Relaxed surfaces of BaSr3Ga2Nb2O12 (P4/nmm)

Miller indices refer to the conventional cell with roughly a = 5.6 Å, c = 15.9 Å. A slab's termination, or an adsorbate's site, needn't be the most stable one. Unless it was free, the lattice is the bulk crystal's, which may come from another functional.

A (001) slab (2 Ba, 4 Ga, 4 Nb, 24 O and 6 Sr atoms), relaxed in r2SCAN with the first 20 atoms held:
40
Lattice="5.6112 0 0 0 5.6112 0 0 0 29.6739" pbc="T T F"
O 0 0 11.843
O 2.805 0 11.843
Nb 1.403 1.403 11.839
O 0 2.805 11.843
O 2.805 2.805 11.843
Ga 4.208 4.208 11.849
O 1.403 1.403 13.814
Sr 4.208 1.403 13.809
Sr 1.403 4.208 13.809
O 4.208 4.208 13.804
O 0 0 15.775
O 2.806 0 15.775
Ga 1.403 1.403 15.77
O 0 2.806 15.775
O 2.806 2.806 15.775
Nb 4.208 4.208 15.779
O 1.403 1.403 17.735
Sr 4.208 1.403 17.736
Sr 1.403 4.208 17.736
O 4.208 4.208 17.746
O 2.814 2.814 7.907
O 5.603 2.814 7.907
O 2.814 5.603 7.907
O 5.603 5.603 7.907
Ga 1.403 1.403 7.981
Nb 4.208 4.208 7.989
Sr 4.208 1.403 9.765
Sr 1.403 4.208 9.765
O 1.403 1.403 9.872
O 4.208 4.208 9.86
O 0.004 0.004 19.694
O 2.802 0.004 19.694
Nb 1.403 1.403 19.705
O 0.004 2.802 19.694
O 2.802 2.802 19.694
Ga 4.208 4.208 19.784
O 1.403 1.403 21.705
Ba 4.208 1.403 21.674
Ba 1.403 4.208 21.674
O 4.208 4.208 21.743

A (001) slab (2 Ba, 4 Ga, 4 Nb, 24 O and 6 Sr atoms), relaxed in r2SCAN with the first 16 atoms held:
40
Lattice="5.6112 0 0 0 5.6112 0 0 0 31.6761" pbc="T T F"
O 0 0 13.872
O 2.805 0 13.872
Nb 1.403 1.403 13.868
O 0 2.805 13.872
O 2.805 2.805 13.872
Ga 4.208 4.208 13.878
O 1.403 1.403 15.843
Sr 4.208 1.403 15.838
Sr 1.403 4.208 15.838
O 4.208 4.208 15.833
O 0 0 17.804
O 2.806 0 17.804
Ga 1.403 1.403 17.798
O 0 2.806 17.804
O 2.806 2.806 17.804
Nb 4.208 4.208 17.808
O 4.208 4.208 7.919
Ba 1.403 4.208 8.027
Nb 4.208 4.208 9.775
O 0.071 2.811 9.865
O 2.735 2.811 9.865
O 0.071 5.605 9.865
O 2.735 5.605 9.865
Ga 1.403 1.403 10.076
Sr 4.208 1.403 11.825
O 1.403 1.403 11.918
Sr 1.403 4.208 11.906
O 4.208 4.208 11.854
O 1.403 1.403 19.822
Sr 4.208 1.403 19.77
O 4.208 4.208 19.758
Sr 1.403 4.208 19.851
Ga 4.208 4.208 21.6
O 2.876 0.006 21.812
O 5.54 0.006 21.812
O 2.876 2.8 21.812
O 5.54 2.8 21.812
Nb 1.403 1.403 21.901
Ba 4.208 1.403 23.649
O 1.403 1.403 23.757

A (111) slab (6 Ba, 12 Ga, 12 Nb, 72 O and 18 Sr atoms), relaxed in r2SCAN with the first 44 atoms held:
120
Lattice="7.9354 0 0 3.9677 16.3644 0 0 0 27.3609" pbc="T T F"
O 3.968 13.933 11.749
Sr 1.984 5.777 11.756
Sr 5.952 5.777 11.756
O 7.935 13.985 11.762
O 3.968 7.684 12.233
O 7.935 7.685 12.232
Ga 3.968 15.928 12.248
Nb 7.935 15.949 12.253
O 5.952 15.963 12.256
O 9.919 15.963 12.256
O 3.968 1.488 12.729
O 7.935 1.476 12.726
Sr 5.952 9.587 12.708
Sr 9.919 9.587 12.708
O 1.983 3.389 13.204
Ga 3.968 3.394 13.205
O 5.952 3.389 13.204
Nb 7.935 3.385 13.203
O 3.968 11.475 13.179
O 7.935 11.475 13.18
O 3.968 5.291 13.679
O 7.935 5.301 13.682
Ba 5.952 13.478 13.68
Ba 9.919 13.478 13.68
O 1.984 7.204 14.157
Nb 3.968 7.208 14.158
O 5.951 7.204 14.157
Ga 7.935 7.198 14.156
O 3.968 15.481 14.182
O 7.935 15.482 14.18
O 3.968 9.116 14.635
O 7.935 9.105 14.632
Sr 1.984 1.006 14.653
Sr 5.952 1.006 14.653
O 3.968 2.908 15.129
O 7.935 2.908 15.128
Ga 3.968 11.029 15.113
O 5.952 10.994 15.104
Nb 7.935 11.007 15.108
O 9.919 10.994 15.104
Sr 1.984 4.815 15.605
Sr 5.952 4.815 15.605
O 3.968 13.023 15.612
O 7.935 12.971 15.599
O 4.691 16.17 7.526
O 3.349 4.885 7.629
O 7.845 15.432 7.929
Sr 2.285 7.039 8.032
O 6.014 1.02 8.442
O 8.166 8.75 8.444
Ga 4.142 0.697 8.524
Nb 7.86 1.016 8.527
O 3.826 8.827 8.497
O 8.542 2.821 8.69
O 3.633 2.42 8.923
Sr 5.846 10.351 9.001
Sr 9.93 10.508 9.089
Nb 4.108 4.344 9.155
O 5.993 4.254 9.226
O 3.942 12.328 9.299
O 7.947 12.37 9.31
Ga 7.82 4.353 9.431
Ba 6.022 14.321 9.352
Ba 9.702 14.26 9.511
O 8.403 6.055 9.597
O 3.781 6.114 9.932
O 0.143 0.305 10.246
Nb 7.944 8.166 10.221
O 5.995 7.954 10.295
Ga 3.997 8.157 10.273
O 4.003 0.201 10.387
O 1.983 8.168 10.455
O 7.825 9.996 10.814
O 4.093 10.044 10.892
Sr 2.096 1.972 10.991
Sr 5.818 1.973 11.011
O 3.867 3.816 11.206
O 7.939 3.846 11.24
Nb 3.993 12.017 11.231
O 5.952 11.988 11.243
Ga 7.911 12.009 11.191
O 9.921 11.884 11.252
O 3.964 6.747 16.12
Nb 3.942 14.94 16.13
O 9.919 14.968 16.117
O 5.95 15.073 16.109
O 8.036 6.776 16.154
Ga 7.96 14.948 16.17
Sr 6.086 8.62 16.349
Sr 9.807 8.62 16.369
O 7.81 0.549 16.469
O 4.079 0.597 16.546
O 1.985 2.424 16.906
O 7.9 10.391 16.974
Nb 3.959 2.426 17.139
Ga 7.906 2.435 17.088
O 5.908 2.639 17.066
O 3.824 10.287 17.115
O 8.122 4.479 17.429
O 3.5 4.538 17.764
Ga 4.083 6.24 17.93
Ba 6.169 12.697 17.85
Ba 9.849 12.636 18.009
O 5.91 6.338 18.135
O 3.993 14.629 18.062
O 7.924 14.587 18.051
Nb 7.795 6.248 18.206
Sr 1.973 0.084 18.272
Sr 6.057 0.242 18.36
O 8.27 8.173 18.438
O 3.361 7.771 18.671
Nb 4.043 9.576 18.834
Ga 7.761 9.896 18.837
O 3.737 1.843 18.916
O 8.077 1.765 18.864
O 5.889 9.572 18.918
Sr 1.683 3.553 19.329
O 8.026 11.525 19.431
O 8.554 5.708 19.732
O 3.244 10.787 19.835

A (110) slab (6 Ba, 12 Ga, 12 Nb, 72 O and 18 Sr atoms), relaxed in r2SCAN with the first 40 atoms held:
120
Lattice="7.9354 0 0 0 15.8761 0 0 0 25.7199" pbc="T T F"
O 0 0.027 11.868
Ga 3.968 2.029 11.868
Nb 0 2.051 11.868
O 1.983 2.065 11.868
O 5.952 2.065 11.868
O 0 4.013 11.868
O 3.968 4.001 11.868
Ga 0 5.978 11.868
O 1.984 5.972 11.868
Nb 3.968 5.968 11.868
O 5.951 5.972 11.868
O 0 7.933 11.868
O 3.968 7.943 11.868
Nb 0 9.908 11.868
O 1.983 9.904 11.868
Ga 3.968 9.898 11.868
O 5.952 9.904 11.868
O 0 11.875 11.868
O 3.968 11.864 11.868
Ga 0 13.847 11.868
O 1.984 13.811 11.868
Nb 3.968 13.825 11.868
O 5.951 13.811 11.868
O 3.968 15.849 11.868
Ba 1.984 0 13.852
Ba 5.952 0 13.852
O 0 2.065 13.851
O 3.968 2.065 13.852
Sr 1.984 4.011 13.852
Sr 5.952 4.011 13.852
O 0 5.972 13.852
O 3.968 5.972 13.851
Sr 1.984 7.938 13.852
Sr 5.952 7.938 13.852
O 0 9.904 13.851
O 3.968 9.904 13.852
Sr 1.984 11.865 13.852
Sr 5.952 11.865 13.852
O 0 13.811 13.852
O 3.968 13.811 13.851
O 3.968 0.039 7.855
O 1.993 2.033 7.856
O 5.943 2.033 7.856
O 0 4.005 7.897
O 3.968 3.991 7.882
O 1.971 5.968 7.929
O 5.964 5.968 7.929
O 0 7.934 7.903
O 3.968 7.942 7.903
O 1.997 9.908 7.929
O 5.939 9.908 7.929
O 0 11.885 7.882
O 3.968 11.871 7.897
O 1.975 13.844 7.856
O 5.961 13.844 7.856
O 0 15.837 7.855
Ga 0 2.012 7.965
Nb 3.968 2.022 7.953
Nb 0 5.967 7.997
Ga 3.968 5.971 7.99
Ga 0 9.905 7.99
Nb 3.968 9.91 7.997
Nb 0 13.854 7.953
Ga 3.968 13.864 7.965
Ba 1.984 0 9.8
Ba 5.952 0 9.8
O 3.968 2.051 9.84
Sr 1.991 3.999 9.76
Sr 5.945 3.999 9.76
Sr 1.984 7.938 9.782
Sr 5.952 7.938 9.782
Sr 1.977 11.878 9.76
Sr 5.958 11.878 9.76
O 0 13.825 9.84
O 0 2.055 9.879
O 0 5.968 9.872
O 3.968 5.965 9.891
O 0 9.911 9.891
O 3.968 9.908 9.872
O 3.968 13.821 9.879
O 0 4.002 15.833
O 3.968 4.002 15.819
Nb 0 5.968 15.839
O 1.979 5.972 15.825
O 5.956 5.972 15.825
O 0 7.94 15.819
O 3.968 7.936 15.819
O 1.988 9.904 15.825
Nb 3.968 9.908 15.839
O 5.947 9.904 15.825
O 0 11.874 15.819
O 3.968 11.874 15.833
O 3.968 0.027 15.906
Ga 0 2.022 15.948
O 1.988 2.046 15.86
Nb 3.968 2.034 15.864
O 5.947 2.046 15.86
Ga 3.968 5.973 15.904
Ga 0 9.903 15.904
Nb 0 13.842 15.864
O 1.979 13.831 15.86
O 5.956 13.831 15.86
Ga 3.968 13.854 15.948
O 0 15.849 15.906
Sr 1.994 4.025 17.617
Sr 5.942 4.025 17.617
Sr 1.984 7.938 17.611
Sr 5.952 7.938 17.611
Sr 1.974 11.851 17.617
Sr 5.962 11.851 17.617
Ba 1.984 0 17.83
Ba 5.952 0 17.83
O 3.968 2.111 17.836
O 0 5.988 17.814
O 3.968 5.97 17.84
O 0 9.907 17.84
O 3.968 9.888 17.814
O 0 13.765 17.836
O 0 2.08 17.878
O 3.968 13.796 17.878

A (100) slab (4 Ba, 8 Ga, 8 Nb, 48 O and 12 Sr atoms), relaxed in r2SCAN with the first 32 atoms held:
80
Lattice="5.6112 0 0 0 15.8761 0 0 0 27.0217" pbc="T T F"
Ba 4.208 0 12.108
Ga 1.403 2.029 12.108
O 1.403 4.001 12.108
Sr 4.208 4.011 12.108
Nb 1.403 5.968 12.108
O 1.403 7.943 12.108
Sr 4.208 7.938 12.108
Ga 1.403 9.898 12.108
O 1.403 11.864 12.108
Sr 4.208 11.865 12.108
Nb 1.403 13.825 12.108
O 1.403 15.849 12.108
O 0 2.065 13.511
O 2.806 2.065 13.511
O 0 5.972 13.51
O 2.805 5.972 13.51
O 0 9.904 13.511
O 2.806 9.904 13.511
O 0 13.811 13.51
O 2.805 13.811 13.51
Ba 1.403 0 14.914
O 4.208 0.027 14.914
Nb 4.208 2.051 14.914
Sr 1.403 4.011 14.914
O 4.208 4.013 14.914
Ga 4.208 5.978 14.914
Sr 1.403 7.938 14.914
O 4.208 7.933 14.914
Nb 4.208 9.908 14.914
Sr 1.403 11.865 14.914
O 4.208 11.875 14.914
Ga 4.208 13.847 14.914
O 0.046 2.066 8
O 2.759 2.066 8
O 0.075 9.905 8.033
O 2.731 9.905 8.033
Ba 1.403 0.147 9.13
Nb 4.208 2.118 9.065
O 4.208 4.191 9.149
Nb 4.208 9.946 9.061
O 4.208 12.057 9.132
O 4.208 15.658 9.112
O 4.208 7.777 9.163
Sr 1.403 8.221 9.333
Sr 1.403 3.732 9.362
Sr 1.403 11.617 9.357
Ga 4.208 5.993 9.535
Ga 4.208 13.863 9.53
O 2.819 2.067 10.721
O 5.598 2.067 10.721
O 0.057 5.961 10.659
O 2.749 5.961 10.659
O 2.826 9.913 10.739
O 5.591 9.913 10.739
O 0.061 13.793 10.657
O 2.745 13.793 10.657
O 0.02 5.963 16.283
O 2.785 5.963 16.283
O 0.013 13.81 16.3
O 2.792 13.81 16.3
O 2.866 2.083 16.365
O 5.55 2.083 16.365
O 2.862 9.915 16.363
O 5.555 9.915 16.363
Ga 1.403 2.013 17.492
Ga 1.403 9.883 17.487
Sr 4.208 4.259 17.664
Sr 4.208 7.655 17.688
Sr 4.208 12.144 17.659
O 1.403 0.219 17.91
O 1.403 3.82 17.889
O 1.403 8.099 17.858
O 1.403 11.686 17.872
Ba 4.208 15.729 17.892
Nb 1.403 5.93 17.961
Nb 1.403 13.759 17.957
O 2.88 5.971 18.989
O 5.537 5.971 18.989
O 2.852 13.81 19.022
O 5.565 13.81 19.022
